Relaxed structures from a DFT study of the aqueous cleavage of the Si-N bond of Si(NH2)3-N(SiH3)2 (a cluster model of silicon nitride) by water (helped by H3PO4); 3 further explicit waters

They can include metastable forms and fragments. Learned potentials proposed many of the starting structures.

The reactants' complex (23 H, 4 N, 8 O, 1 P and 3 Si atoms, singlet), relaxed in B3LYP-D4 in a continuum of water:
39
pbc="F F F"
N -2.176 -0.722 1.226
Si -1.092 0.49 0.698
N -1.052 0.705 -0.989
N 0.516 -0.217 1.18
N -1.259 1.999 1.495
Si -0.277 3.396 1.092
Si -2.492 2.189 2.729
O 2.979 0.778 0.099
O 1.654 -1.688 -2.372
P 2.269 -2.553 -1.161
O 1.274 -2.551 -0.016
O 2.741 -3.887 -1.641
O 3.559 -1.697 -0.772
O 1.568 1.142 -2.151
O -1.365 -3.126 -0.281
O -0.965 -1.904 -2.655
H -3.153 -0.657 0.939
H -2.12 -1.08 2.181
H -1.117 -0.119 -1.595
H -1.621 1.46 -1.373
H 0.561 -0.401 2.191
H 1.335 0.384 0.959
H 0.276 4 2.328
H 0.828 2.948 0.218
H -1.08 4.425 0.386
H -2.247 1.289 3.881
H -3.845 1.918 2.189
H -2.419 3.6 3.179
H 3.682 1.412 0.306
H 2.543 1.094 -0.738
H -1.307 -2.374 -3.431
H 0.744 -1.138 0.701
H 0.666 -1.817 -2.517
H 0.673 1.143 -1.739
H 1.699 0.195 -2.369
H -1.728 -2.381 0.247
H 3.377 -0.784 -0.408
H -0.387 -3.036 -0.156
H -1.243 -2.434 -1.86

The products' complex (23 H, 4 N, 8 O, 1 P and 3 Si atoms, singlet), relaxed in B3LYP-D4 in a continuum of water:
39
pbc="F F F"
N -1.866 0.074 0.933
Si -1.508 -1.258 -0.452
N -1.04 0.018 -1.543
N -1.148 -2.581 -1.844
N 0.302 2.406 1.295
Si 0.138 3.503 -0.033
Si 0.014 2.702 2.976
O -0.324 -1.991 0.455
O 2.252 -1.882 -0.346
P 2.629 -0.319 -0.395
O 1.699 0.277 -1.568
O 2.247 0.322 0.919
O 4.044 -0.209 -0.852
O 0.641 -0.882 2.675
O 1.173 -1.807 -3.49
O -3.079 -1.767 -0.25
H -2.008 -0.348 1.856
H -1.115 0.776 1.039
H 0.699 0.228 -1.432
H -1.396 0.958 -1.374
H -1.089 -3.528 -1.456
H -0.255 -2.405 -2.344
H 1.43 3.666 -0.748
H -0.863 3.035 -1.031
H -0.319 4.817 0.481
H 1.243 2.463 3.775
H -1.053 1.824 3.525
H -0.422 4.11 3.143
H -0.085 -1.628 1.352
H 1.323 -0.446 2.096
H 1.308 -2.038 -0.079
H 1.903 -2.444 -3.524
H -2.723 0.598 0.727
H 0.973 1.636 1.111
H 1.13 -1.513 3.223
H -1.871 -2.61 -2.571
H 1.507 -1.078 -2.93
H -3.402 -2.515 -0.773
H -1.089 -0.163 -2.545

An intermediate (23 H, 4 N, 8 O, 1 P and 3 Si atoms, singlet), relaxed in B3LYP-D4 in a continuum of water:
39
pbc="F F F"
N -0.144 0.708 1.772
Si 0.515 -0.652 0.531
N -1.244 -1.549 0.765
N 0.977 -2.035 -0.776
N 2.114 0.182 0.342
Si 2.259 1.502 -0.762
Si 3.447 -0.402 1.273
O 1.095 -1.587 1.868
O -2.649 0.143 -1.063
P -1.355 0.473 -1.786
O -1.116 -0.288 -3.062
O -0.156 0.294 -0.786
O -1.307 2.025 -2.159
O -1.217 -2.946 -2.544
O -1.527 3.531 0.03
O -2.953 1.515 1.201
H 0.298 1.607 1.568
H 0.105 0.473 2.736
H -1.546 -1.522 1.742
H -1.984 -1.1 0.198
H 1.583 -1.617 -1.487
H 1.513 -2.805 -0.364
H 1.335 2.625 -0.449
H 2.082 1.138 -2.193
H 3.634 2.063 -0.649
H 3.761 -1.838 1.05
H 3.336 -0.171 2.739
H 4.666 0.343 0.844
H 0.187 -2.459 -1.293
H 0.925 -2.538 1.867
H -1.232 -2.54 0.51
H -2.061 2.898 0.571
H -1.159 0.886 1.75
H -0.645 3.528 0.434
H -1.247 -1.986 -2.797
H -2.969 0.985 0.356
H -1.381 2.629 -1.36
H -2.067 -3.115 -2.112
H -3.872 1.602 1.495

An intermediate (23 H, 4 N, 8 O, 1 P and 3 Si atoms, singlet), relaxed in B3LYP-D4 in a continuum of water:
39
pbc="F F F"
N 0.085 -0.796 1.247
Si 1.417 -0.187 0.288
N 2.266 -1.037 -0.923
N 2.691 -0.955 1.628
N 1.907 1.459 0.657
Si 3.072 2.2 -0.397
Si 1.259 2.252 2.058
O -2.901 0.197 1.299
O -2.559 -3.639 -1.905
P -2.012 -2.291 -1.23
O -3.233 -1.504 -0.828
O -1.043 -1.592 -2.153
O -1.238 -2.84 0.049
O 0.218 0.371 -1.044
O -3.588 0.817 -2.257
O -1.764 1.955 -0.508
H -0.781 -0.253 1.244
H 0.269 -1.092 2.205
H 3.061 -1.644 -0.756
H 2.009 -1.001 -1.904
H 2.541 -0.586 2.572
H 2.637 -1.977 1.704
H 2.636 2.162 -1.814
H 4.396 1.527 -0.317
H 3.248 3.617 0.006
H -0.201 2.494 1.945
H 1.943 3.553 2.245
H 1.473 1.424 3.276
H -3.103 -0.451 0.578
H -3.756 0.427 1.692
H -2.376 1.699 -1.238
H 3.663 -0.732 1.389
H -1.866 -4.202 -2.29
H -0.501 1.051 -0.806
H -0.265 -0.383 -1.527
H -3.282 0.66 -3.162
H -0.679 -2.126 0.515
H -3.489 -0.056 -1.8
H -2.153 1.478 0.263

An intermediate (23 H, 4 N, 8 O, 1 P and 3 Si atoms, singlet), relaxed in B3LYP-D4 in a continuum of water:
39
pbc="F F F"
N 1.552 1.874 -0.101
Si 0.222 0.535 -0.634
N -0.988 -0.989 -0.976
N 1.532 -0.479 -1.17
N -0.571 1.591 -1.784
Si -0.032 1.55 -3.437
Si -1.845 2.639 -1.232
O -0.346 0.628 0.927
O 0.685 -1.136 2.764
P 1.166 -2.433 1.939
O 0.059 -2.869 1.008
O 1.711 -3.405 2.929
O 2.388 -1.892 1.037
O 3.428 0.65 1.824
O -2.525 -2.817 1.724
O -2.771 -0.124 1.667
H 2.115 2.221 -0.884
H 1.099 2.693 0.313
H -0.963 -1.323 -1.943
H -1.967 -0.772 -0.772
H 1.345 -1.246 -1.815
H 2.422 -0.05 -1.422
H -0.163 0.182 -4.004
H 1.399 1.939 -3.544
H -0.849 2.488 -4.239
H -2.351 3.431 -2.377
H -2.967 1.856 -0.651
H -1.358 3.567 -0.179
H 2.081 -1.418 0.201
H 0.337 -0.42 2.175
H -0.72 -1.78 -0.361
H -1.554 -2.889 1.517
H 2.214 1.511 0.61
H 3.175 0.849 2.738
H 3.143 -0.277 1.686
H -2.626 -3.198 2.609
H -2.762 -1.118 1.701
H -1.274 0.323 1.149
H -3.442 0.109 1.008

An intermediate (23 H, 4 N, 8 O, 1 P and 3 Si atoms, singlet), relaxed in B3LYP-D4 in a continuum of water:
39
pbc="F F F"
N -0.159 1.159 1.184
Si 0.713 0.434 -0.408
N 1.359 -0.529 -1.983
N 0.64 -1.207 0.43
N 2.155 1.376 -0.215
Si 3.597 0.819 0.593
Si 2.173 2.986 -0.898
O -0.471 1.01 -1.375
O -1.814 -2.124 -0.101
P -2.905 -1.337 0.642
O -3.948 -2.446 1.243
O -3.776 -0.488 -0.263
O -2.314 -0.568 1.823
O -1.006 -2.098 -2.66
O -0.201 -1.428 3.237
O -2.787 1.964 -0.522
H 0.438 1.123 2.017
H -0.406 2.145 1.059
H 1.552 0.133 -2.74
H 0.627 -1.178 -2.337
H 0.652 -1.2 1.467
H 1.352 -1.881 0.133
H 3.847 1.584 1.84
H 4.783 0.965 -0.286
H 3.411 -0.612 0.934
H 2.113 2.95 -2.38
H 3.445 3.621 -0.474
H 1.027 3.785 -0.399
H -0.319 -1.645 0.198
H -1.303 1.44 -1.025
H 2.219 -1.071 -1.85
H -3.513 -3.094 1.82
H -1.038 0.649 1.428
H -1.397 -2.139 -1.747
H -0.927 -3.02 -2.943
H -1.057 -1.202 2.779
H -0.267 -2.371 3.447
H -3.26 2.424 -1.232
H -3.235 1.071 -0.434

An intermediate (23 H, 4 N, 8 O, 1 P and 3 Si atoms, singlet), relaxed in B3LYP-D4 in a continuum of water:
39
pbc="F F F"
N -0.544 0.405 -0.867
Si -0.362 -0.077 1.017
N 0.689 -1.602 0.402
N -1.2 1.646 1.423
N -1.912 -1.009 1.043
Si -2.083 -2.189 2.314
Si -3.249 -0.853 -0.041
O -0.106 -0.427 2.673
O 2.936 0.011 -0.592
P 2.784 0.544 -2.034
O 4.249 1.114 -2.475
O 2.505 -0.555 -3.037
O 1.789 1.702 -2.075
O 1.155 3.27 -0.03
O 0.148 -1.822 -2.603
O 1.264 0.867 1.012
H -1.39 0.939 -1.086
H 0.239 0.985 -1.226
H 1.597 -1.343 -0.016
H 0.197 -2.153 -0.308
H -1.187 1.789 2.438
H -0.747 2.467 1.003
H -0.908 -3.084 2.45
H -2.435 -1.635 3.645
H -3.22 -3.072 1.92
H -3.393 0.569 -0.462
H -4.515 -1.257 0.613
H -3.099 -1.653 -1.288
H 0.786 -0.254 3.003
H -0.319 -1.883 -3.448
H 2.03 0.516 0.356
H 4.561 1.834 -1.903
H -0.542 -0.419 -1.498
H 1.49 2.804 -0.85
H 1.839 3.91 0.218
H -2.184 1.687 1.143
H 1.017 -1.382 -2.813
H 1.23 1.846 0.799
H 0.889 -2.235 1.181

An intermediate (23 H, 4 N, 8 O, 1 P and 3 Si atoms, singlet), relaxed in B3LYP-D4 in a continuum of water:
39
pbc="F F F"
N -1.202 0.385 -1.371
Si -0.604 -0.122 0.475
N 0.423 -1.563 -0.331
N -1.753 1.358 1.131
N -0.044 -0.52 2.155
Si 1.231 0.424 2.841
Si -0.789 -1.831 2.995
O -1.96 -1.223 0.536
O 2.82 0.501 -1.26
P 2.242 0.557 -2.753
O 3.505 0.051 -3.612
O 1.165 -0.48 -2.919
O 1.896 1.975 -3.122
O -2.595 -2.9 -1.526
O 0.264 3.17 -1.316
O 0.732 0.964 0.24
H -1.297 1.396 -1.501
H -0.512 0.088 -2.081
H 1.273 -1.724 0.215
H 0.731 -1.368 -1.301
H -2.159 1.113 2.039
H -1.214 2.215 1.286
H 2.563 0.227 2.208
H 0.944 1.882 2.878
H 1.396 0.009 4.264
H -0.085 -2.033 4.291
H -0.7 -3.126 2.269
H -2.221 -1.6 3.334
H -2.803 -0.881 0.863
H 0.877 2.822 -2.016
H 0.542 1.831 -0.187
H 4.207 0.716 -3.71
H -2.099 -0.038 -1.622
H -2.487 -3.801 -1.19
H -2.379 -2.317 -0.758
H -2.539 1.618 0.525
H 0.639 4.019 -1.039
H 2.08 0.655 -0.588
H -0.087 -2.449 -0.343

An intermediate (23 H, 4 N, 8 O, 1 P and 3 Si atoms, singlet), relaxed in B3LYP-D4 in a continuum of water:
39
pbc="F F F"
N 0.993 0.533 0.901
Si 1.052 -0.616 -0.647
N -0.239 0.604 -1.435
N 2.454 0.524 -1.407
N -0.48 -1.667 0.071
Si -1.196 -2.746 -1.196
Si -0.152 -2.553 1.605
O 0.986 -1.523 -2.109
O -2.819 -0.013 2.636
P -2.718 1.003 1.343
O -1.425 1.763 1.647
O -2.558 0.102 0.109
O -3.965 1.855 1.31
O 2.136 3.126 -0.125
O -0.535 3.515 -0.144
O 2.188 -1.577 0.208
H 1.522 1.405 0.746
H 0.048 0.867 1.207
H 0.023 1.594 -1.366
H -0.369 0.405 -2.431
H 2.35 0.604 -2.423
H 2.51 1.487 -1.034
H -1.684 -1.951 -2.334
H -2.372 -3.36 -0.523
H -0.272 -3.836 -1.553
H 0.506 -1.67 2.583
H 0.648 -3.755 1.301
H -1.471 -2.969 2.136
H 1.66 -2.204 -2.237
H -1.287 -1.002 0.26
H -3.591 -0.598 2.588
H -0.924 2.902 0.546
H 1.43 0.082 1.708
H 2.572 3.63 0.578
H 1.178 3.387 -0.097
H 3.369 0.093 -1.246
H -0.904 4.39 0.041
H 2.512 -2.372 -0.235
H -1.177 0.539 -0.982
